Relaxed structures from a DFT study of interstitial C at the metastable form of the coincidence interface of RuAl(110) with O-terminated α-quartz SiO2(0001)

They can include metastable forms and reference structures, such as a clean host or a free molecule. Learned potentials proposed many of the starting structures, and made any amorphous part.

A periodic cell (Al66CO72Ru66Si30), relaxed in r2SCAN with the first 38 atoms held:
235
Lattice="0 8.4365 0 -14.9137 0 0 -0.3775 -0.368 24.6038" pbc="T T T"
Si -12.149 1.539 21.187
Si -7.109 1.477 21.15
Si -4.589 5.694 21.161
Si -9.642 5.775 21.164
Si -2.191 1.655 21.312
Si -14.53 5.957 21.252
O -5.841 2.028 22.003
O -3.254 6.054 22.018
O -13.243 0.809 22.143
O -10.845 1.827 22.109
O -10.687 4.999 22.146
O -5.65 5.104 22.238
O -13.221 6.101 22.187
O -8.434 6.204 22.179
O -8.008 0.705 22.294
O -0.905 1.721 22.322
O -3.345 1.263 22.426
O -0.666 5.483 22.448
Al -5.066 1.272 23.49
Al -14.29 1.354 23.508
Al -2.251 5.518 23.451
Ru -9.938 3.483 23.61
Ru -6.444 3.463 23.625
Al -11.145 5.762 23.739
Ru -9.379 7.643 23.668
Ru -12.75 7.711 23.694
Ru -3.587 7.673 23.72
Al -10.987 1.09 23.755
Al -8.199 1.656 23.828
Ru -0.695 3.489 23.822
Al -8.128 5.328 23.751
Al -14.022 5.457 23.793
Ru -6.732 7.784 23.785
Al -2.129 1.328 23.922
Ru -3.637 3.45 23.909
Al -5.231 5.747 23.873
Ru -0.716 7.587 23.914
Ru -12.616 3.34 23.998
Ru -6.237 1.717 1.109
Ru -12.245 1.819 1.059
Ru -3.235 5.912 1.118
Ru -9.24 5.96 1.142
Ru -9.258 1.73 1.187
Ru -0.241 1.705 1.206
Ru -3.331 1.762 1.193
Al -7.758 3.845 1.169
Ru -12.215 5.929 1.181
Ru -6.295 5.968 1.185
Ru -0.341 6.011 1.151
Al -10.738 8.054 1.162
Al -4.748 8.057 1.206
Al -1.738 3.82 1.3
Al -13.816 3.897 1.328
Al -10.634 3.878 1.314
Al -4.839 3.868 1.258
Al -13.649 8.065 1.265
Al -7.778 8.069 1.262
Al -1.852 8.108 1.287
Al -13.684 1.732 3.325
Al -10.762 1.746 3.302
Al -7.728 1.719 3.293
Al -4.8 1.743 3.312
Al -1.783 1.727 3.307
Ru -9.216 3.827 3.34
Ru -3.276 3.834 3.328
Ru -12.229 3.85 3.337
Ru -6.287 3.853 3.308
Al -10.722 5.946 3.297
Al -4.738 5.946 3.268
Al -13.726 5.96 3.309
Al -7.784 5.971 3.301
Al -1.792 5.96 3.318
Ru -12.205 8.059 3.314
Ru -9.266 8.076 3.313
Ru -6.252 8.055 3.315
Ru -3.293 8.067 3.321
Ru -0.281 8.064 3.328
Ru -0.302 3.841 3.381
Ru -12.229 1.721 5.447
Ru -9.249 1.748 5.433
Ru -6.254 1.739 5.435
Ru -3.277 1.733 5.416
Ru -0.28 1.738 5.428
Al -10.776 3.836 5.427
Al -7.735 3.842 5.434
Al -4.756 3.843 5.398
Ru -9.264 5.936 5.418
Ru -0.295 5.947 5.428
Ru -12.226 5.953 5.427
Ru -6.244 5.95 5.381
Ru -3.267 5.96 5.415
Al -10.738 8.061 5.437
Al -7.763 8.061 5.414
Al -4.755 8.067 5.425
Al -1.772 8.066 5.416
Al -13.69 3.842 5.469
Al -1.796 3.843 5.47
Al -13.711 8.055 5.451
Al -7.744 5.968 7.413
Al -10.765 1.729 7.547
Al -7.721 1.719 7.517
Al -1.79 1.756 7.483
Ru -9.239 3.83 7.533
Al -10.749 5.945 7.527
Al -13.731 5.954 7.518
Al -4.759 5.959 7.465
Ru -9.271 8.06 7.548
Ru -6.217 8.07 7.508
Ru -3.234 8.063 7.53
Al -13.724 1.724 7.571
Al -4.733 1.744 7.569
Ru -12.223 3.834 7.624
Ru -6.247 3.832 7.551
Ru -0.264 3.84 7.558
Ru -3.305 3.862 7.553
Al -1.77 5.95 7.562
Ru -12.22 8.05 7.581
Ru -0.315 8.056 7.552
Al -7.735 8.113 9.441
Al -1.774 3.976 9.494
Al -13.737 8.057 9.549
Al -4.619 8.279 9.533
Al -10.611 3.808 9.644
Al -4.779 3.753 9.639
Ru -7.788 3.897 9.593
Ru -6.27 5.907 9.589
Ru -9.275 1.696 9.683
Al -13.76 3.786 9.716
Ru -12.268 5.901 9.74
Ru -9.187 5.953 9.67
Al -10.811 8.03 9.718
Al -1.781 7.989 9.659
Ru -6.264 1.74 9.81
Ru -0.404 1.74 9.768
Ru -3.089 1.814 9.819
Ru -3.453 5.99 9.787
Ru -0.241 5.95 9.835
Ru -12.25 1.702 9.854
C -4.949 6.608 10.834
Ru -6.282 7.876 11.439
Ru -10.634 5.775 11.621
Ru -9.061 7.935 11.582
Al -7.783 2.531 11.665
Ru -11.916 3.777 11.742
Al -1.887 5.735 11.746
Al -13.948 1.237 11.83
Al -4.659 1.688 11.814
Ru -10.666 1.756 11.776
Al -1.357 2.694 11.831
Al -7.646 5.807 11.99
Al -13.514 6.337 12.04
O -2.165 4.101 12.717
O -7.451 4.219 12.774
O -14.402 8.124 12.781
O -4.989 0.277 12.916
O -13.486 4.701 12.919
O -10.261 0.223 13.038
O -4.493 2.899 13.047
O -12.025 6.75 13.038
O -8.846 2.307 13.121
O -14.799 2.457 13.054
O -1.747 6.772 13.12
O -6.695 6.745 13.3
Si -3.396 3.741 13.808
Si -0.744 7.772 13.829
Si -13.986 3.58 13.975
Si -8.342 3.57 13.994
Si -11.196 7.743 13.996
Si -5.877 7.933 14.056
O -1.591 0.607 14.391
O -4.067 5.048 14.452
O -9.474 4.57 14.563
O -6.911 0.549 14.705
O -12.213 0.279 14.788
O -12.811 2.824 14.818
O -2.66 2.917 14.989
O -14.909 4.398 15.012
O -10.232 7.01 15.072
O -14.938 7.074 15.104
O -7.403 3.105 15.218
O -4.931 7.371 15.231
Si -2.037 1.579 15.615
Si -12.23 1.592 15.721
Si -9.593 5.692 15.74
Si -4.423 5.932 15.751
Si -7.027 1.666 15.856
Si -14.584 5.724 15.892
O -10.736 1.877 16.285
O -13.022 5.791 16.294
O -8.124 5.952 16.357
O -0.718 1.959 16.46
O -3.114 0.942 16.641
O -5.617 1.836 16.608
O -3.064 6.148 16.588
O -5.576 5.268 16.685
O -8.207 1.209 16.848
O -10.567 5.18 16.927
O -13.18 1.287 16.991
O -0.54 5.598 17.232
Si -7.001 5.48 17.436
Si -4.44 1.228 17.522
Si -9.681 1.439 17.451
Si -12.032 5.485 17.537
Si -14.646 1.472 17.632
Si -2.062 5.658 17.741
O -10.095 0.037 18.141
O -4.898 -0.164 18.185
O -7.444 4.101 18.168
O -2.473 4.187 18.238
O -15.189 0.086 18.259
O -12.558 4.183 18.329
O -9.613 2.624 18.547
O -6.887 6.636 18.564
O -12.005 6.738 18.557
O -4.171 2.281 18.723
O -14.589 2.577 18.809
O -2.093 6.707 18.968
Si -8.514 3.564 19.272
Si -5.934 7.713 19.292
Si -11.045 7.825 19.279
Si -3.411 3.536 19.369
Si -13.563 3.638 19.467
Si -1.119 7.883 19.477
O -6.797 0.479 19.919
O -11.917 0.586 19.907
O -4.423 4.643 19.939
O -9.243 4.835 19.924
O -14.428 4.842 20.103
O -2.062 0.551 20.167
O -7.82 2.751 20.468
O -10.225 7.123 20.475
O -5.116 7.064 20.507
O -2.494 3.068 20.623
O -15.009 7.337 20.595
O -12.73 2.948 20.652

A periodic cell (Al66CO72Ru66Si30), relaxed in r2SCAN with the first 38 atoms held:
235
Lattice="0 8.4365 0 -14.9137 0 0 -0.3775 -0.368 24.6038" pbc="T T T"
Si -12.149 1.539 21.187
Si -7.109 1.477 21.15
Si -4.589 5.694 21.161
Si -9.642 5.775 21.164
Si -2.191 1.655 21.312
Si -14.53 5.957 21.252
O -5.841 2.028 22.003
O -3.254 6.054 22.018
O -13.243 0.809 22.143
O -10.845 1.827 22.109
O -10.687 4.999 22.146
O -5.65 5.104 22.238
O -13.221 6.101 22.187
O -8.434 6.204 22.179
O -8.008 0.705 22.294
O -0.905 1.721 22.322
O -3.345 1.263 22.426
O -0.666 5.483 22.448
Al -5.066 1.272 23.49
Al -14.29 1.354 23.508
Al -2.251 5.518 23.451
Ru -9.938 3.483 23.61
Ru -6.444 3.463 23.625
Al -11.145 5.762 23.739
Ru -9.379 7.643 23.668
Ru -12.75 7.711 23.694
Ru -3.587 7.673 23.72
Al -10.987 1.09 23.755
Al -8.199 1.656 23.828
Ru -0.695 3.489 23.822
Al -8.128 5.328 23.751
Al -14.022 5.457 23.793
Ru -6.732 7.784 23.785
Al -2.129 1.328 23.922
Ru -3.637 3.45 23.909
Al -5.231 5.747 23.873
Ru -0.716 7.587 23.914
Ru -12.616 3.34 23.998
Ru -6.234 1.723 1.109
Ru -12.241 1.821 1.063
Ru -3.232 5.915 1.113
Ru -9.239 5.964 1.14
Ru -0.333 6.014 1.149
Ru -9.255 1.734 1.189
Ru -0.237 1.709 1.208
Ru -3.328 1.767 1.193
Al -7.757 3.848 1.169
Ru -12.212 5.931 1.182
Ru -6.293 5.972 1.183
Al -10.736 8.056 1.16
Al -4.746 8.062 1.201
Al -1.732 3.824 1.3
Al -13.808 3.899 1.332
Al -10.631 3.881 1.318
Al -4.837 3.872 1.257
Al -13.646 8.069 1.267
Al -7.774 8.074 1.261
Al -1.846 8.112 1.284
Al -13.673 1.741 3.333
Al -7.72 1.725 3.292
Al -1.778 1.737 3.311
Al -10.755 1.755 3.308
Al -4.794 1.755 3.314
Ru -9.208 3.836 3.346
Ru -3.271 3.844 3.323
Ru -12.218 3.86 3.349
Ru -6.284 3.865 3.308
Al -13.72 5.968 3.309
Al -10.709 5.954 3.3
Al -7.785 5.983 3.292
Al -4.729 5.956 3.259
Al -1.783 5.967 3.299
Ru -12.199 8.067 3.312
Ru -9.264 8.085 3.307
Ru -6.241 8.066 3.309
Ru -3.284 8.077 3.313
Ru -0.276 8.074 3.329
Ru -0.291 3.847 3.384
Ru -0.273 1.747 5.432
Ru -9.235 1.763 5.431
Ru -6.241 1.764 5.442
Ru -3.274 1.751 5.422
Al -4.746 3.862 5.396
Ru -9.24 5.945 5.432
Ru -12.209 5.965 5.422
Ru -6.24 5.965 5.357
Ru -3.245 5.968 5.399
Ru -0.303 5.958 5.416
Al -13.703 8.068 5.444
Al -10.733 8.073 5.428
Al -7.753 8.08 5.389
Al -4.728 8.082 5.401
Al -1.775 8.084 5.419
Ru -12.213 1.741 5.463
Al -1.791 3.848 5.467
Al -13.673 3.854 5.482
Al -10.754 3.851 5.456
Al -7.728 3.858 5.455
Al -7.663 5.975 7.44
Al -4.739 5.985 7.402
Al -7.711 1.748 7.517
Al -1.787 1.764 7.485
Ru -3.304 3.865 7.546
Al -13.748 5.97 7.461
Al -10.728 5.954 7.534
Ru -9.254 8.05 7.509
Ru -6.184 8.098 7.457
Ru -3.231 8.081 7.538
Ru -0.314 8.067 7.544
Al -13.719 1.74 7.579
Al -10.713 1.749 7.555
Al -4.721 1.756 7.594
Ru -9.204 3.856 7.586
Ru -6.213 3.856 7.567
Ru -0.269 3.852 7.555
Al -1.775 5.963 7.582
Ru -12.221 8.06 7.58
Ru -12.198 3.868 7.664
Al -7.692 8.099 9.327
Al -1.791 3.992 9.487
Al -13.765 8.118 9.545
Ru -7.698 3.99 9.638
Ru -6.052 6.042 9.631
Al -10.798 8.063 9.618
Al -4.676 8.196 9.595
Ru -9.207 1.733 9.674
Al -13.807 3.739 9.691
Al -4.791 3.792 9.713
Ru -12.388 5.898 9.706
Ru -9.064 6.009 9.669
Ru -3.423 5.975 9.673
Al -1.787 7.964 9.665
Ru -12.2 1.728 9.813
Ru -6.244 1.724 9.782
Ru -0.429 1.72 9.776
Ru -3.125 1.8 9.82
Al -10.528 3.858 9.762
Ru -0.188 5.951 9.862
Ru -10.74 6.046 11.421
Ru -6.808 8.232 11.532
Ru -12.157 3.761 11.643
Ru -9.097 8.033 11.556
Al -7.689 2.542 11.663
Al -1.948 5.74 11.715
Al -4.624 1.639 11.813
C -12.378 1.792 11.82
Al -1.472 2.709 11.809
Ru -10.509 1.796 11.887
Al -7.027 5.664 11.875
Al -14.218 1.171 11.971
Al -13.582 6.367 12.133
O -2.272 4.112 12.687
O -4.943 0.161 12.775
O -7.288 4.178 12.802
O -14.538 8.028 12.864
O -13.554 4.729 12.987
O -12.048 6.834 13.015
O -8.84 2.401 13.088
O -14.991 2.479 13.121
O -4.523 2.811 13.093
O -1.888 6.717 13.148
O -10.139 0.222 13.178
O -6.637 6.743 13.263
Si -3.448 3.717 13.818
Si -0.895 7.694 13.899
Si -14.085 3.57 13.998
Si -8.283 3.626 13.984
Si -11.205 7.775 14.021
Si -5.792 7.929 13.988
O -1.709 0.558 14.426
O -9.411 4.64 14.516
O -4.157 5.002 14.463
O -6.804 0.573 14.647
O -12.247 0.295 14.794
O -12.901 2.818 14.833
O -2.67 2.926 14.995
O -14.982 4.388 15.06
O -10.31 6.993 15.12
O -7.41 3.1 15.226
O -15.079 7.035 15.183
O -4.868 7.379 15.188
Si -2.08 1.579 15.632
Si -12.279 1.603 15.727
Si -9.613 5.692 15.745
Si -4.429 5.934 15.749
Si -7.03 1.644 15.825
Si -14.635 5.698 15.946
O -10.782 1.899 16.285
O -13.062 5.799 16.299
O -8.162 5.969 16.398
O -0.741 1.935 16.453
O -3.051 6.111 16.568
O -3.152 0.973 16.677
O -8.256 1.151 16.744
O -5.67 1.835 16.66
O -5.598 5.326 16.698
O -10.6 5.117 16.894
O -13.208 1.273 17.008
O -0.546 5.553 17.313
Si -9.697 1.429 17.411
Si -12.05 5.466 17.522
Si -7.023 5.498 17.457
Si -4.482 1.226 17.555
Si -14.677 1.457 17.637
Si -2.087 5.63 17.76
O -10.113 0.038 18.123
O -4.918 -0.189 18.184
O -7.435 4.104 18.177
O -2.522 4.158 18.234
O -0.312 0.068 18.254
O -12.593 4.168 18.311
O -9.577 2.606 18.513
O -11.989 6.714 18.549
O -6.92 6.634 18.603
O -4.22 2.258 18.775
O -14.621 2.562 18.818
O -2.136 6.693 18.979
Si -8.512 3.558 19.269
Si -5.946 7.706 19.306
Si -11.045 7.818 19.27
Si -3.442 3.519 19.384
Si -13.585 3.625 19.462
Si -1.149 7.866 19.477
O -6.799 0.485 19.918
O -11.917 0.572 19.913
O -4.44 4.643 19.942
O -9.257 4.82 19.926
O -14.434 4.832 20.113
O -2.075 0.545 20.171
O -7.825 2.75 20.473
O -10.215 7.122 20.464
O -5.119 7.068 20.519
O -12.733 2.94 20.638
O -2.503 3.068 20.628
O -15.025 7.327 20.587

A periodic cell (Al66CO72Ru66Si30), relaxed in r2SCAN with the first 38 atoms held:
235
Lattice="0 8.4365 0 -14.9137 0 0 -0.3775 -0.368 24.6038" pbc="T T T"
Si -12.149 1.539 21.187
Si -7.109 1.477 21.15
Si -4.589 5.694 21.161
Si -9.642 5.775 21.164
Si -2.191 1.655 21.312
Si -14.53 5.957 21.252
O -5.841 2.028 22.003
O -3.254 6.054 22.018
O -13.243 0.809 22.143
O -10.845 1.827 22.109
O -10.687 4.999 22.146
O -5.65 5.104 22.238
O -13.221 6.101 22.187
O -8.434 6.204 22.179
O -8.008 0.705 22.294
O -0.905 1.721 22.322
O -3.345 1.263 22.426
O -0.666 5.483 22.448
Al -5.066 1.272 23.49
Al -14.29 1.354 23.508
Al -2.251 5.518 23.451
Ru -9.938 3.483 23.61
Ru -6.444 3.463 23.625
Al -11.145 5.762 23.739
Ru -9.379 7.643 23.668
Ru -12.75 7.711 23.694
Ru -3.587 7.673 23.72
Al -10.987 1.09 23.755
Al -8.199 1.656 23.828
Ru -0.695 3.489 23.822
Al -8.128 5.328 23.751
Al -14.022 5.457 23.793
Ru -6.732 7.784 23.785
Al -2.129 1.328 23.922
Ru -3.637 3.45 23.909
Al -5.231 5.747 23.873
Ru -0.716 7.587 23.914
Ru -12.616 3.34 23.998
Ru -6.237 1.718 1.112
Ru -12.246 1.819 1.058
Ru -3.238 5.913 1.118
Ru -9.241 5.962 1.141
Ru -0.341 6.013 1.15
Ru -9.257 1.731 1.187
Ru -0.243 1.705 1.208
Ru -3.333 1.763 1.196
Al -7.756 3.846 1.164
Ru -12.215 5.931 1.181
Ru -6.296 5.97 1.185
Al -10.739 8.054 1.159
Al -4.748 8.058 1.206
Al -1.741 3.821 1.298
Al -13.816 3.898 1.325
Al -10.632 3.878 1.312
Al -4.844 3.869 1.256
Al -13.653 8.065 1.265
Al -7.777 8.071 1.261
Al -1.855 8.11 1.285
Al -13.69 1.734 3.332
Al -10.76 1.748 3.298
Al -7.726 1.719 3.297
Al -4.801 1.746 3.324
Al -1.791 1.733 3.314
Ru -9.207 3.83 3.334
Ru -3.288 3.839 3.32
Ru -12.227 3.851 3.329
Ru -6.292 3.859 3.312
Al -10.714 5.947 3.299
Al -13.732 5.961 3.308
Al -7.788 5.979 3.298
Al -4.742 5.952 3.269
Al -1.794 5.959 3.308
Ru -12.21 8.059 3.309
Ru -9.268 8.078 3.306
Ru -6.248 8.06 3.314
Ru -3.291 8.071 3.325
Ru -0.289 8.068 3.331
Ru -0.305 3.841 3.372
Ru -12.222 1.724 5.443
Ru -9.25 1.749 5.43
Ru -3.285 1.739 5.438
Ru -0.296 1.734 5.439
Al -13.693 3.84 5.442
Al -10.748 3.841 5.41
Al -1.821 3.84 5.443
Al -4.762 3.851 5.4
Ru -12.223 5.948 5.416
Ru -9.248 5.938 5.433
Ru -6.256 5.954 5.378
Ru -3.264 5.962 5.41
Ru -0.312 5.953 5.424
Al -13.721 8.057 5.444
Al -10.746 8.058 5.415
Al -7.759 8.071 5.396
Al -4.749 8.073 5.416
Al -1.785 8.073 5.439
Ru -6.255 1.755 5.456
Al -7.741 3.846 5.454
Al -4.761 5.975 7.425
Al -7.741 1.73 7.533
Al -1.797 1.741 7.535
Ru -0.306 3.843 7.491
Ru -3.324 3.851 7.545
Al -13.731 5.948 7.487
Al -10.744 5.946 7.534
Al -7.701 5.969 7.468
Ru -9.274 8.054 7.499
Ru -6.211 8.086 7.483
Al -13.715 1.715 7.557
Al -10.758 1.722 7.559
Al -4.744 1.743 7.606
Ru -12.193 3.838 7.568
Ru -9.231 3.83 7.567
Ru -6.237 3.845 7.582
Al -1.795 5.958 7.589
Ru -12.232 8.037 7.553
Ru -3.252 8.074 7.552
Ru -0.323 8.053 7.569
Al -7.757 8.067 9.353
Al -13.782 3.785 9.47
Al -1.793 3.946 9.478
Ru -7.743 3.966 9.621
Ru -6.106 6.019 9.645
Al -10.819 8.035 9.617
Al -13.728 8.083 9.565
Al -4.713 8.168 9.617
Ru -9.282 1.725 9.684
Al -4.806 3.793 9.732
Al -10.658 3.854 9.681
Ru -9.161 5.96 9.679
Ru -3.425 5.964 9.674
Al -1.792 7.998 9.678
Ru -12.22 1.696 9.844
Ru -6.284 1.73 9.793
Ru -0.34 1.748 9.782
Ru -3.167 1.78 9.834
Ru -12.32 5.926 9.755
Ru -0.196 5.933 9.8
Ru -9.169 7.93 11.55
Ru -6.842 8.239 11.53
Ru -12.518 3.571 11.588
Al -7.799 2.47 11.696
Ru -10.685 5.73 11.673
Al -1.95 5.677 11.693
Al -4.64 1.613 11.833
Al -1.518 2.578 11.802
Al -14.032 1.246 11.919
Ru -10.572 1.927 11.906
Al -7.296 5.704 11.875
C -10.706 3.868 12.007
Al -13.495 6.345 12.116
O -2.259 4.054 12.667
O -7.441 4.155 12.739
O -4.974 0.125 12.771
O -14.419 8.072 12.807
O -13.77 4.705 12.905
O -10.358 0.218 13.017
O -15.002 2.387 13.138
O -4.547 2.794 13.103
O -1.741 6.689 13.077
O -8.757 2.221 13.244
O -12.057 6.662 13.174
O -6.701 6.72 13.255
Si -3.434 3.672 13.808
Si -0.776 7.689 13.839
Si -14.115 3.521 13.979
Si -8.269 3.554 14.027
Si -11.208 7.723 14.04
Si -5.823 7.882 13.982
O -1.658 0.489 14.414
O -4.099 4.968 14.472
O -9.385 4.55 14.619
O -6.794 0.537 14.677
O -12.222 0.25 14.842
O -12.893 2.787 14.797
O -2.649 2.851 14.959
O -14.954 4.334 15.098
O -14.958 7.001 15.105
O -10.176 7.014 15.068
O -7.277 3.115 15.218
O -4.876 7.326 15.162
Si -2.044 1.517 15.609
Si -12.257 1.599 15.721
Si -4.398 5.905 15.746
Si -6.979 1.643 15.828
Si -9.55 5.698 15.757
Si -14.584 5.676 15.923
O -10.76 1.91 16.268
O -13.015 5.759 16.294
O -0.711 1.898 16.429
O -8.092 5.977 16.392
O -3.02 6.121 16.556
O -3.11 0.923 16.669
O -8.231 1.2 16.743
O -5.62 1.804 16.666
O -5.543 5.294 16.723
O -10.547 5.193 16.93
O -13.173 1.297 17.017
O -0.513 5.603 17.288
Si -9.679 1.449 17.403
Si -12.016 5.484 17.536
Si -6.975 5.488 17.463
Si -4.428 1.208 17.556
Si -14.649 1.469 17.631
Si -2.051 5.654 17.747
O -10.091 0.056 18.12
O -4.87 -0.191 18.213
O -7.414 4.105 18.187
O -2.475 4.184 18.242
O -15.184 0.088 18.278
O -12.535 4.188 18.345
O -9.575 2.625 18.507
O -11.995 6.751 18.542
O -6.88 6.632 18.603
O -4.159 2.268 18.752
O -14.606 2.601 18.785
O -2.11 6.714 18.966
Si -8.503 3.564 19.269
Si -5.924 7.712 19.313
Si -11.031 7.835 19.263
Si -3.408 3.536 19.377
Si -13.566 3.641 19.459
Si -1.128 7.882 19.48
O -6.789 0.49 19.916
O -11.902 0.587 19.909
O -4.422 4.649 19.936
O -9.246 4.824 19.928
O -14.426 4.845 20.103
O -2.069 0.553 20.167
O -7.83 2.747 20.476
O -10.212 7.122 20.459
O -5.118 7.076 20.541
O -12.747 2.939 20.649
O -2.491 3.075 20.636
O -15.024 7.335 20.604

A periodic cell (Al66CO72Ru66Si30), relaxed in r2SCAN with the first 38 atoms held:
235
Lattice="0 8.4365 0 -14.9137 0 0 -0.3775 -0.368 24.6038" pbc="T T T"
Si -12.149 1.539 21.187
Si -7.109 1.477 21.15
Si -4.589 5.694 21.161
Si -9.642 5.775 21.164
Si -2.191 1.655 21.312
Si -14.53 5.957 21.252
O -5.841 2.028 22.003
O -3.254 6.054 22.018
O -13.243 0.809 22.143
O -10.845 1.827 22.109
O -10.687 4.999 22.146
O -5.65 5.104 22.238
O -13.221 6.101 22.187
O -8.434 6.204 22.179
O -8.008 0.705 22.294
O -0.905 1.721 22.322
O -3.345 1.263 22.426
O -0.666 5.483 22.448
Al -5.066 1.272 23.49
Al -14.29 1.354 23.508
Al -2.251 5.518 23.451
Ru -9.938 3.483 23.61
Ru -6.444 3.463 23.625
Al -11.145 5.762 23.739
Ru -9.379 7.643 23.668
Ru -12.75 7.711 23.694
Ru -3.587 7.673 23.72
Al -10.987 1.09 23.755
Al -8.199 1.656 23.828
Ru -0.695 3.489 23.822
Al -8.128 5.328 23.751
Al -14.022 5.457 23.793
Ru -6.732 7.784 23.785
Al -2.129 1.328 23.922
Ru -3.637 3.45 23.909
Al -5.231 5.747 23.873
Ru -0.716 7.587 23.914
Ru -12.616 3.34 23.998
Ru -6.241 1.717 1.111
Ru -12.248 1.819 1.058
Ru -3.24 5.908 1.118
Ru -9.243 5.961 1.142
Ru -0.347 6.009 1.149
Ru -9.259 1.73 1.188
Ru -0.245 1.705 1.206
Ru -3.337 1.76 1.194
Al -7.762 3.845 1.171
Ru -12.217 5.928 1.178
Ru -6.298 5.966 1.185
Al -10.741 8.054 1.16
Al -4.754 8.056 1.208
Al -1.744 3.818 1.302
Al -13.821 3.895 1.327
Al -10.634 3.876 1.316
Al -4.844 3.867 1.261
Al -13.656 8.063 1.263
Al -7.779 8.068 1.263
Al -1.859 8.107 1.285
Al -13.696 1.73 3.324
Al -10.765 1.744 3.301
Al -7.733 1.716 3.299
Al -4.813 1.742 3.317
Al -1.796 1.726 3.309
Ru -12.235 3.847 3.336
Ru -9.219 3.829 3.348
Ru -3.29 3.832 3.33
Ru -6.298 3.854 3.314
Al -10.727 5.945 3.295
Al -4.75 5.944 3.271
Al -13.733 5.959 3.297
Al -7.787 5.972 3.304
Al -1.81 5.956 3.314
Ru -12.215 8.058 3.307
Ru -9.272 8.074 3.309
Ru -6.258 8.055 3.32
Ru -3.302 8.068 3.322
Ru -0.295 8.06 3.325
Ru -0.31 3.839 3.38
Ru -12.239 1.718 5.44
Ru -9.258 1.749 5.438
Ru -3.297 1.733 5.424
Ru -0.299 1.731 5.425
Al -10.786 3.833 5.432
Al -4.774 3.842 5.415
Ru -9.27 5.928 5.424
Ru -6.254 5.947 5.392
Ru -0.307 5.94 5.408
Ru -12.237 5.951 5.414
Ru -3.285 5.951 5.42
Al -13.731 8.053 5.436
Al -10.749 8.058 5.421
Al -7.775 8.063 5.406
Al -4.759 8.063 5.421
Al -1.796 8.06 5.423
Ru -6.263 1.746 5.452
Al -13.698 3.835 5.466
Al -7.742 3.84 5.457
Al -1.812 3.835 5.467
Al -7.743 5.961 7.428
Al -10.783 1.725 7.544
Al -7.737 1.718 7.525
Al -1.811 1.738 7.489
Ru -0.281 3.826 7.546
Al -13.76 5.945 7.484
Al -10.763 5.941 7.517
Al -1.766 5.934 7.524
Al -4.762 5.962 7.485
Ru -9.295 8.048 7.526
Ru -0.334 8.049 7.546
Ru -6.225 8.057 7.496
Al -13.741 1.717 7.553
Al -4.754 1.727 7.597
Ru -12.231 3.841 7.625
Ru -9.255 3.826 7.564
Ru -6.256 3.847 7.607
Ru -3.321 3.844 7.562
Ru -12.249 8.038 7.554
Ru -3.258 8.044 7.553
Al -7.753 8.068 9.379
Al -1.773 3.922 9.487
Al -13.765 8.061 9.54
Ru -7.823 3.912 9.615
Al -4.719 8.15 9.577
Ru -9.297 1.687 9.673
Al -4.776 3.721 9.678
Al -13.799 3.768 9.704
Al -10.617 3.81 9.704
Ru -12.33 5.894 9.711
Ru -9.177 5.97 9.682
Ru -6.217 5.977 9.674
Al -10.888 8.039 9.665
Al -1.795 7.977 9.67
Ru -12.281 1.715 9.798
Ru -6.288 1.71 9.803
Ru -3.139 1.742 9.813
Ru -0.413 1.712 9.77
Ru -3.376 5.921 9.756
Ru -0.257 5.935 9.833
C -4.772 5.61 10.993
Ru -10.725 5.887 11.518
Ru -9.183 8.026 11.588
Ru -6.895 8.221 11.598
Al -7.805 2.413 11.669
Ru -12.081 3.714 11.695
Al -13.883 1.288 11.85
Al -4.649 1.626 11.802
Ru -10.755 1.766 11.794
Al -1.353 2.66 11.835
Al -1.872 5.704 11.766
Al -6.432 5.516 12.119
Al -13.497 6.37 12.081
O -2.18 4.078 12.709
O -4.946 0.168 12.791
O -7.208 4.107 12.804
O -14.387 8.126 12.776
O -13.516 4.747 12.957
O -10.287 0.303 13.121
O -14.814 2.467 13.076
O -8.95 2.474 13.068
O -4.476 2.822 13.061
O -12.012 6.767 13.086
O -1.732 6.76 13.123
O -6.614 6.75 13.354
Si -3.4 3.71 13.806
Si -0.733 7.774 13.827
Si -13.996 3.595 13.989
Si -8.289 3.643 13.954
Si -11.219 7.786 14.045
Si -5.762 7.964 14.031
O -1.593 0.605 14.385
O -4.117 5.013 14.43
O -9.355 4.742 14.459
O -6.791 0.592 14.675
O -12.269 0.296 14.823
O -12.819 2.854 14.847
O -2.649 2.924 15
O -14.927 4.401 15.034
O -14.937 7.08 15.109
O -10.234 7.085 15.124
O -7.462 3.105 15.232
O -4.82 7.396 15.208
Si -2.029 1.577 15.615
Si -12.237 1.618 15.741
Si -9.561 5.751 15.721
Si -4.394 5.932 15.735
Si -7.012 1.677 15.844
Si -14.574 5.731 15.898
O -10.727 1.875 16.276
O -13.007 5.793 16.277
O -8.115 6.001 16.391
O -0.708 1.948 16.457
O -3.116 0.953 16.638
O -5.621 1.878 16.628
O -3.018 6.093 16.55
O -5.568 5.313 16.672
O -8.197 1.16 16.803
O -10.553 5.15 16.857
O -13.165 1.321 17.029
O -0.506 5.613 17.256
Si -9.658 1.434 17.428
Si -6.986 5.505 17.446
Si -4.439 1.247 17.523
Si -12.002 5.475 17.505
Si -14.642 1.485 17.644
Si -2.036 5.652 17.741
O -4.897 -0.15 18.178
O -10.074 0.051 18.151
O -7.415 4.118 18.172
O -15.179 0.097 18.271
O -12.539 4.185 18.314
O -2.446 4.187 18.255
O -9.569 2.631 18.509
O -11.958 6.73 18.524
O -6.869 6.641 18.588
O -4.156 2.289 18.728
O -14.599 2.602 18.809
O -2.102 6.724 18.946
Si -8.494 3.573 19.265
Si -5.917 7.724 19.299
Si -11.031 7.827 19.273
Si -3.4 3.543 19.377
Si -13.549 3.648 19.455
Si -1.123 7.888 19.475
O -6.789 0.486 19.919
O -11.917 0.575 19.91
O -4.418 4.651 19.933
O -9.241 4.834 19.921
O -14.409 4.854 20.096
O -2.067 0.557 20.162
O -7.816 2.753 20.465
O -10.221 7.124 20.476
O -5.098 7.075 20.512
O -12.721 2.947 20.638
O -2.493 3.074 20.637
O -15.024 7.334 20.598
